Relaxed structures: Cmc21 Zn2PN3(100) on I-42d CuInSe2(101)

3 cells of Zn2PN3(100) on 2 of CuInSe2(101), with [011] along [11-1]; the film is strained by −2.8% and −3.8% in the plane and +2.7% along its normal. The learned potential PET-MAD placed the film on the substrate, for up to three pairs of terminations. DFT then relaxed up to 6 Å on each side of the interface, with the rest of the substrate held and the rest of the film rigid, and the same atoms of each slab alone.

The interface (20 Cu, 20 In, 72 N, 24 P, 40 Se and 48 Zn atoms), relaxed in r2SCAN+rVV10:
224
Lattice="-2.893 6.4874 0 -8.6791 -6.4874 0 0 0 57.6" pbc="T T F"
Se -7.294 -0.687 6.669
Se -1.508 -0.687 6.669
Se -9.864 -3.128 7.837
Se -6.971 3.359 7.837
In -8.242 1.174 8.045
In -2.456 1.174 8.045
In -5.763 -1.331 8.612
In -2.87 5.156 8.612
Se -10.252 0.78 9.572
Se -4.465 0.78 9.572
Cu -8.823 -3.772 9.894
Cu -5.93 2.715 9.894
Se -7.387 -1.92 10.607
Se -4.494 4.567 10.607
Cu -8.661 0.029 11.236
Cu -2.875 0.029 11.236
Se -7.245 1.921 11.763
Se -1.458 1.921 11.763
In -5.786 -2.544 12.558
In -2.893 3.944 12.558
Se -9.951 -0.599 13.205
Se -4.165 -0.599 13.205
In -8.679 -5.142 13.853
In -5.786 1.345 13.853
Se -7.233 -3.12 14.657
Se -4.34 3.367 14.657
Cu -8.679 -1.253 15.147
Cu -2.893 -1.253 15.147
Se -7.407 0.691 15.795
Se -1.621 0.691 15.795
Cu -5.786 -3.852 16.442
Cu -2.893 2.635 16.442
Se -10.126 -1.986 16.933
Se -4.34 -1.986 16.933
In -8.679 -6.451 17.737
In -5.786 0.037 17.737
Se -7.058 -4.506 18.384
Se -4.165 1.981 18.384
In -8.679 -2.562 19.032
In -5.786 3.925 19.032
Se -7.233 -0.54 19.835
Se -1.446 -0.54 19.835
Cu -8.679 1.327 20.326
Cu -2.893 1.327 20.326
Se -4.514 -3.216 20.974
Se -1.621 3.271 20.974
Cu -5.786 -1.272 21.621
Cu -2.893 5.216 21.621
Se -10.126 0.595 22.112
Se -4.34 0.595 22.112
In -8.679 -3.87 22.916
In -5.786 2.617 22.916
Se -7.058 -1.926 23.563
Se -4.165 4.561 23.563
In -8.679 0.018 24.21
In -2.893 0.018 24.21
Se -7.233 2.041 25.014
Se -1.446 2.041 25.014
Cu -5.786 -2.58 25.505
Cu -2.893 3.907 25.505
Se -10.3 -0.636 26.152
Se -4.514 -0.636 26.152
Cu -8.698 -5.206 26.799
Cu -5.763 1.325 26.786
Se -7.269 -3.311 27.206
Se -4.346 3.209 27.285
In -8.748 -1.363 28.112
In -2.883 -1.244 28.124
Se -7.138 0.582 28.629
Se -1.307 0.745 28.752
In -5.703 -3.786 29.222
In -2.939 2.711 29.432
Cu -5.456 -0.206 29.998
Se -4.099 -2.079 30.282
Se -10.118 -1.819 30.333
Cu -11.203 0.249 30.318
Se -7.225 -4.336 31.177
Se -4.372 1.495 31.183
Cu -8.579 -2.752 32.121
Cu -6.198 2.225 32.246
Zn -6.339 -3.817 33.511
Zn -4.261 0.588 33.512
Zn -3.748 -2.193 33.736
N -5.288 -1.063 33.739
Zn -1.853 2.046 33.745
N -9.122 -1.97 33.764
Zn -8.546 -0.104 33.789
N -2.346 0.193 33.797
N -7.269 2.391 33.775
N -3.286 3.334 33.814
Zn -2.367 5.022 33.762
N -10.128 0.941 33.88
N -6.935 -2.61 35.134
P -6.062 -1.149 35.125
N -5.014 1.754 35.119
N -9.113 -4.216 35.219
P -8.598 -2.627 35.176
P -1.897 -0.423 35.2
N -7.17 0.121 35.183
P -6.677 1.73 35.157
P -4.14 3.208 35.155
N -5.272 4.445 35.204
P -8.02 -5.494 35.256
N -3.127 6.067 35.318
N -9.122 -1.913 36.515
N -5.271 -1.092 36.533
N -7.197 2.393 36.521
N -2.431 0.229 36.576
N -10.073 1.102 36.622
N -3.353 3.228 36.569
Zn -6.219 -3.665 36.781
Zn -3.676 -2.225 36.8
Zn -8.489 -0.054 36.803
Zn -4.337 0.653 36.764
Zn -1.77 2.081 36.809
Zn -2.373 4.927 36.834
Zn -8.031 -5.475 38.393
Zn -8.638 -2.588 38.355
Zn -6.084 -1.147 38.356
Zn -1.902 -0.435 38.368
Zn -6.721 1.737 38.361
Zn -4.173 3.161 38.372
N -9.601 -4.304 38.6
N -6.727 -3.009 38.599
N -7.666 0.009 38.602
N -4.814 1.3 38.599
N -5.745 4.327 38.601
N -2.882 5.635 38.608
P -6.221 -3.68 39.969
P -3.684 -2.212 39.968
N -9.375 -1.497 39.968
N -4.801 -0.969 39.968
P -8.506 -0.049 39.968
P -4.292 0.645 39.969
N -2.625 0.666 39.968
N -9.623 1.193 39.968
P -1.755 2.113 39.968
N -7.446 2.828 39.968
N -2.873 3.356 39.968
P -2.364 4.969 39.969
N -9.595 -4.309 41.331
N -6.729 -3.013 41.332
N -7.666 0.015 41.331
N -4.801 1.311 41.332
N -5.737 4.34 41.331
N -2.872 5.636 41.332
Zn -8.014 -5.47 41.57
Zn -8.639 -2.59 41.564
Zn -6.086 -1.145 41.57
Zn -1.888 -0.428 41.564
Zn -6.71 1.735 41.564
Zn -4.157 3.18 41.57
Zn -3.677 -2.23 43.146
Zn -8.499 -0.067 43.146
Zn -1.748 2.095 43.146
Zn -6.227 -3.67 43.151
Zn -4.298 0.655 43.151
Zn -2.37 4.98 43.151
N -9.141 -1.934 43.383
N -5.253 -1.065 43.385
N -2.391 0.228 43.383
N -10.075 1.097 43.385
N -7.213 2.391 43.383
N -3.325 3.26 43.385
P -8.023 -5.455 44.747
N -9.141 -4.213 44.746
P -8.632 -2.599 44.747
N -6.964 -2.578 44.747
P -6.095 -1.13 44.747
P -1.881 -0.437 44.747
N -7.212 0.112 44.746
P -6.703 1.726 44.747
N -5.035 1.747 44.747
P -4.166 3.195 44.747
N -5.284 4.437 44.746
N -3.107 6.072 44.747
N -9.14 -1.932 46.111
N -5.255 -1.066 46.109
N -2.39 0.23 46.111
N -10.077 1.097 46.109
N -7.211 2.393 46.111
N -3.326 3.259 46.109
Zn -6.231 -3.667 46.355
Zn -3.678 -2.228 46.358
Zn -8.5 -0.066 46.358
Zn -4.302 0.658 46.355
Zn -1.75 2.097 46.358
Zn -2.373 4.983 46.355
Zn -8.018 -5.476 47.906
Zn -8.646 -2.6 47.909
Zn -6.09 -1.151 47.906
Zn -1.896 -0.438 47.909
Zn -6.718 1.725 47.909
Zn -4.161 3.174 47.906
N -9.6 -4.323 48.168
N -6.733 -3.012 48.167
N -7.671 0.002 48.168
N -4.805 1.313 48.167
N -5.742 4.327 48.168
N -2.876 5.638 48.167
P -6.229 -3.674 49.549
N -9.376 -1.506 49.518
N -4.79 -0.968 49.518
P -4.301 0.651 49.549
N -2.626 0.656 49.518
N -9.612 1.194 49.518
N -7.448 2.819 49.518
N -2.862 3.357 49.518
P -2.372 4.976 49.549
P -3.678 -2.223 49.55
P -8.5 -0.061 49.55
P -1.75 2.102 49.55
Zn -8.137 -5.526 50.914
N -6.712 -3.054 50.946
Zn -8.607 -2.718 50.917
Zn -6.208 -1.201 50.914
Zn -1.857 -0.555 50.917
N -7.718 -0.007 50.947
N -4.783 1.271 50.946
Zn -6.678 1.607 50.917
N -0.967 2.156 50.947
Zn -4.279 3.124 50.914
N -5.789 4.318 50.947
N -2.854 5.596 50.946

The strained slab of Cmc21 Zn2PN3(100) alone (72 N, 24 P and 48 Zn atoms), relaxed in r2SCAN+rVV10:
144
Lattice="-2.893 6.4874 0 -8.6791 -6.4874 0 0 0 30.24" pbc="T T F"
N -9.124 -1.972 6.527
N -5.302 -1.091 6.526
N -2.374 0.191 6.527
N -10.124 1.071 6.526
N -7.196 2.353 6.527
N -3.373 3.234 6.526
Zn -6.202 -3.794 6.553
Zn -3.785 -2.284 6.554
Zn -8.607 -0.121 6.554
Zn -4.273 0.531 6.553
Zn -1.856 2.041 6.553
Zn -2.344 4.856 6.553
P -8.018 -5.464 7.921
P -8.635 -2.593 7.922
P -6.09 -1.139 7.921
P -1.884 -0.431 7.922
P -6.706 1.732 7.922
P -4.161 3.186 7.921
N -9.124 -4.206 7.963
N -6.962 -2.581 7.963
N -7.195 0.119 7.963
N -5.033 1.744 7.963
N -5.266 4.444 7.963
N -3.104 6.069 7.963
N -9.141 -1.933 9.31
N -5.261 -1.079 9.309
N -2.391 0.229 9.31
N -10.083 1.083 9.31
N -7.212 2.391 9.31
N -3.333 3.246 9.31
Zn -6.234 -3.685 9.569
Zn -3.681 -2.235 9.568
Zn -8.502 -0.072 9.568
Zn -4.305 0.64 9.569
Zn -1.752 2.09 9.568
Zn -2.376 4.965 9.569
Zn -8.016 -5.479 11.121
Zn -8.643 -2.595 11.123
Zn -6.088 -1.154 11.121
Zn -1.893 -0.432 11.123
Zn -6.715 1.73 11.123
Zn -4.159 3.171 11.121
N -9.593 -4.319 11.363
N -6.733 -3.014 11.366
N -7.665 0.006 11.363
N -4.804 1.31 11.366
N -5.736 4.331 11.363
N -2.876 5.635 11.366
P -6.216 -3.683 12.729
P -3.679 -2.215 12.729
N -9.37 -1.499 12.729
N -4.796 -0.972 12.729
P -8.501 -0.052 12.729
P -4.287 0.642 12.729
N -2.619 0.663 12.729
N -9.618 1.191 12.729
P -1.75 2.11 12.729
N -7.441 2.825 12.729
N -2.868 3.353 12.729
P -2.359 4.966 12.729
N -9.589 -4.312 14.091
N -6.724 -3.016 14.093
N -7.661 0.013 14.091
N -4.795 1.309 14.093
N -5.732 4.338 14.091
N -2.867 5.633 14.093
Zn -8.009 -5.473 14.331
Zn -8.633 -2.593 14.325
Zn -6.08 -1.148 14.331
Zn -1.883 -0.431 14.325
Zn -6.705 1.732 14.325
Zn -4.152 3.177 14.331
Zn -6.222 -3.673 15.911
Zn -3.672 -2.233 15.906
Zn -8.494 -0.07 15.906
Zn -4.293 0.652 15.911
Zn -1.743 2.092 15.906
Zn -2.365 4.977 15.911
N -9.136 -1.937 16.143
N -5.248 -1.068 16.145
N -2.386 0.225 16.143
N -10.07 1.094 16.145
N -7.207 2.388 16.143
N -3.32 3.257 16.145
P -8.018 -5.458 17.507
N -9.136 -4.215 17.507
P -8.627 -2.602 17.508
N -6.959 -2.581 17.507
P -6.09 -1.133 17.507
P -1.876 -0.44 17.508
N -7.207 0.109 17.507
P -6.698 1.723 17.508
N -5.03 1.744 17.507
P -4.161 3.192 17.507
N -5.278 4.434 17.507
N -3.102 6.069 17.507
N -9.135 -1.935 18.871
N -5.25 -1.069 18.87
N -2.385 0.227 18.871
N -10.072 1.094 18.87
N -7.206 2.39 18.871
N -3.321 3.256 18.87
Zn -6.226 -3.67 19.116
Zn -3.673 -2.231 19.119
Zn -8.495 -0.069 19.119
Zn -4.297 0.655 19.116
Zn -1.745 2.094 19.119
Zn -2.368 4.98 19.116
Zn -8.013 -5.479 20.666
Zn -8.641 -2.603 20.67
Zn -6.084 -1.153 20.666
Zn -1.891 -0.441 20.67
Zn -6.712 1.722 20.67
Zn -4.156 3.171 20.666
N -9.595 -4.326 20.928
N -6.728 -3.015 20.928
N -7.666 -0.001 20.928
N -4.8 1.31 20.928
N -5.737 4.324 20.928
N -2.871 5.635 20.928
P -6.224 -3.677 22.31
P -3.673 -2.226 22.311
N -9.371 -1.509 22.278
N -4.785 -0.971 22.278
P -8.495 -0.064 22.311
P -4.295 0.648 22.31
N -2.621 0.653 22.278
N -9.607 1.191 22.278
P -1.744 2.099 22.311
N -7.443 2.816 22.278
N -2.857 3.354 22.278
P -2.367 4.973 22.31
Zn -8.132 -5.529 23.675
N -6.706 -3.057 23.707
Zn -8.602 -2.721 23.677
Zn -6.203 -1.204 23.675
Zn -1.851 -0.558 23.677
N -7.713 -0.01 23.708
N -4.778 1.268 23.707
Zn -6.673 1.604 23.677
N -0.962 2.153 23.708
Zn -4.274 3.121 23.675
N -5.784 4.315 23.708
N -2.849 5.593 23.707

The interface (20 Cu, 20 In, 72 N, 24 P, 40 Se and 48 Zn atoms), relaxed in r2SCAN+rVV10:
224
Lattice="-2.893 6.4874 0 -8.6791 -6.4874 0 0 0 57.6" pbc="T T F"
Se -7.071 -4.429 6.856
Se -4.178 2.059 6.856
Cu -8.678 -5.808 7.63
Cu -5.785 0.68 7.63
Cu -8.384 -3.112 8.224
Cu -5.491 3.376 8.224
Se -7.375 -0.758 8.403
Se -1.589 -0.758 8.403
In -8.797 1.386 9.048
In -3.01 1.387 9.048
Se -10.034 -3.203 9.862
Se -7.141 3.284 9.862
In -5.808 -1.179 10.452
In -2.915 5.309 10.452
Se -10.117 0.802 11.254
Se -4.331 0.802 11.254
Cu -8.679 -3.834 11.746
Cu -5.786 2.654 11.746
Se -7.407 -1.889 12.393
Se -4.514 4.598 12.393
Cu -8.679 0.055 13.04
Cu -2.893 0.055 13.04
Se -7.233 1.921 13.531
Se -1.446 1.921 13.531
In -5.786 -2.544 14.335
In -2.893 3.944 14.335
Se -9.951 -0.599 14.982
Se -4.165 -0.599 14.982
In -8.679 -5.142 15.63
In -5.786 1.345 15.63
Se -7.233 -3.12 16.434
Se -4.34 3.367 16.434
Cu -8.679 -1.253 16.925
Cu -2.893 -1.253 16.925
Se -7.407 0.691 17.572
Se -1.621 0.691 17.572
Cu -5.786 -3.852 18.219
Cu -2.893 2.635 18.219
Se -10.126 -1.986 18.71
Se -4.34 -1.986 18.71
In -8.679 -6.451 19.514
In -5.786 0.037 19.514
Se -7.058 -4.506 20.161
Se -4.165 1.981 20.161
In -8.679 -2.562 20.809
In -5.786 3.925 20.809
Se -7.233 -0.54 21.613
Se -1.446 -0.54 21.613
Cu -8.679 1.327 22.104
Cu -2.893 1.327 22.104
Se -4.514 -3.216 22.751
Se -1.621 3.271 22.751
Cu -5.786 -1.272 23.398
Cu -2.893 5.216 23.398
Se -10.126 0.595 23.889
Se -4.34 0.595 23.889
In -8.679 -3.87 24.693
In -5.786 2.617 24.693
Se -7.058 -1.926 25.34
Se -4.165 4.561 25.34
In -8.679 0.018 25.988
In -2.893 0.018 25.988
Se -7.229 2.033 26.79
Se -1.474 2.042 26.788
Cu -5.835 -2.621 27.308
Cu -2.892 3.951 27.335
Se -4.52 -0.667 27.892
Se -10.238 -0.609 27.945
Cu -8.832 -5.246 28.641
Cu -5.87 1.224 28.596
Se -7.314 -3.425 29.041
Se -4.351 3.073 29.069
In -8.315 -1.106 29.73
In -2.965 -1.413 29.889
In -2.254 2.627 30.522
Se -1.171 0.333 30.635
Se -7.126 1.028 30.693
Se -5.124 -1.398 31.274
In -6.079 -3.786 31.388
Se -9.903 -1.825 31.611
N -6.842 -3.494 33.485
Zn -8.814 -3.022 33.452
Zn -6.175 -1.555 33.507
Zn -6.754 1.143 33.45
Zn -2.058 -0.901 33.613
N -5.881 3.904 33.608
Zn -8.317 -5.991 33.663
N -7.777 -0.484 33.68
N -4.848 0.91 33.674
N -1.076 1.762 33.692
Zn -4.354 2.753 33.718
N -3.08 5.152 33.753
P -6.324 -4.133 34.931
N -7.557 2.374 34.947
P -3.796 -2.654 34.986
N -4.896 -1.388 35.049
P -8.61 -0.511 35.029
P -4.402 0.237 35.05
N -9.719 0.761 34.994
N -9.505 -1.933 35.071
N -2.732 0.245 35.12
P -1.853 1.688 35.083
P -2.5 4.544 35.103
N -2.964 2.932 35.154
N -6.846 -3.425 36.279
N -7.819 -0.419 36.433
N -4.945 0.859 36.438
N -5.886 3.868 36.393
N -1.014 1.732 36.458
N -2.979 5.219 36.485
Zn -8.755 -3.027 36.648
Zn -6.215 -1.564 36.632
Zn -6.858 1.302 36.631
Zn -8.114 -5.901 36.664
Zn -2.015 -0.901 36.679
Zn -4.308 2.718 36.699
Zn -6.359 -4.083 38.181
Zn -3.805 -2.672 38.22
Zn -8.631 -0.5 38.237
Zn -4.437 0.199 38.237
Zn -1.873 1.644 38.235
Zn -2.484 4.524 38.257
N -9.252 -2.37 38.463
N -5.394 -1.526 38.453
N -2.526 -0.214 38.469
N -10.193 0.68 38.468
N -7.343 1.955 38.459
N -3.448 2.81 38.471
P -8.144 -5.894 39.83
N -9.262 -4.652 39.829
P -8.753 -3.038 39.83
N -7.085 -3.017 39.83
P -6.216 -1.57 39.83
P -2.002 -0.876 39.83
N -7.333 -0.327 39.829
P -6.824 1.287 39.83
N -5.156 1.308 39.83
P -4.287 2.755 39.83
N -5.404 3.998 39.829
N -3.228 5.633 39.83
N -9.261 -2.371 41.194
N -5.376 -1.505 41.192
N -2.511 -0.209 41.194
N -10.198 0.658 41.192
N -7.332 1.954 41.194
N -3.447 2.82 41.192
Zn -6.349 -4.111 41.425
Zn -3.796 -2.665 41.432
Zn -8.617 -0.503 41.432
Zn -4.42 0.214 41.425
Zn -1.867 1.659 41.432
Zn -2.491 4.539 41.425
Zn -8.137 -5.913 43.007
Zn -8.759 -3.028 43.012
Zn -6.209 -1.588 43.007
Zn -2.009 -0.866 43.012
Zn -6.83 1.297 43.012
Zn -4.28 2.737 43.007
N -6.851 -3.455 43.244
N -7.785 -0.423 43.246
N -4.923 0.87 43.244
N -1.035 1.739 43.246
N -5.856 3.902 43.246
N -2.994 5.195 43.244
P -6.342 -4.12 44.608
P -3.805 -2.651 44.608
N -9.496 -1.936 44.608
N -4.922 -1.408 44.608
P -8.627 -0.488 44.608
P -4.413 0.205 44.608
N -2.745 0.227 44.608
N -9.744 0.754 44.608
P -1.876 1.674 44.608
N -7.567 2.389 44.608
N -2.994 2.917 44.608
P -2.485 4.53 44.608
N -6.85 -3.452 45.972
N -7.787 -0.424 45.97
N -4.921 0.872 45.972
N -1.036 1.739 45.97
N -5.858 3.901 45.97
N -2.993 5.197 45.972
Zn -8.139 -5.911 46.22
Zn -8.762 -3.025 46.216
Zn -6.21 -1.586 46.22
Zn -2.012 -0.862 46.216
Zn -6.834 1.3 46.216
Zn -4.282 2.739 46.22
Zn -6.356 -4.121 47.77
Zn -3.8 -2.671 47.767
Zn -8.621 -0.509 47.767
Zn -4.428 0.204 47.77
Zn -1.871 1.654 47.767
Zn -2.499 4.529 47.77
N -9.265 -2.37 48.028
N -5.381 -1.519 48.029
N -2.515 -0.207 48.028
N -10.203 0.644 48.029
N -7.337 1.955 48.028
N -3.452 2.806 48.029
P -8.139 -5.906 49.411
N -9.251 -4.651 49.379
P -8.761 -3.032 49.411
N -7.087 -3.027 49.379
P -6.21 -1.581 49.411
P -2.011 -0.869 49.411
N -7.322 -0.326 49.379
P -6.832 1.293 49.411
N -5.158 1.298 49.379
P -4.281 2.744 49.411
N -5.393 3.999 49.379
N -3.229 5.623 49.379
Zn -6.317 -4.238 50.778
Zn -3.918 -2.722 50.775
N -9.243 -2.412 50.807
N -5.428 -1.527 50.808
Zn -8.74 -0.559 50.775
N -2.493 -0.249 50.807
Zn -4.388 0.087 50.778
N -10.249 0.635 50.808
Zn -1.989 1.603 50.775
N -7.315 1.913 50.807
N -3.499 2.798 50.808
Zn -2.46 4.411 50.778
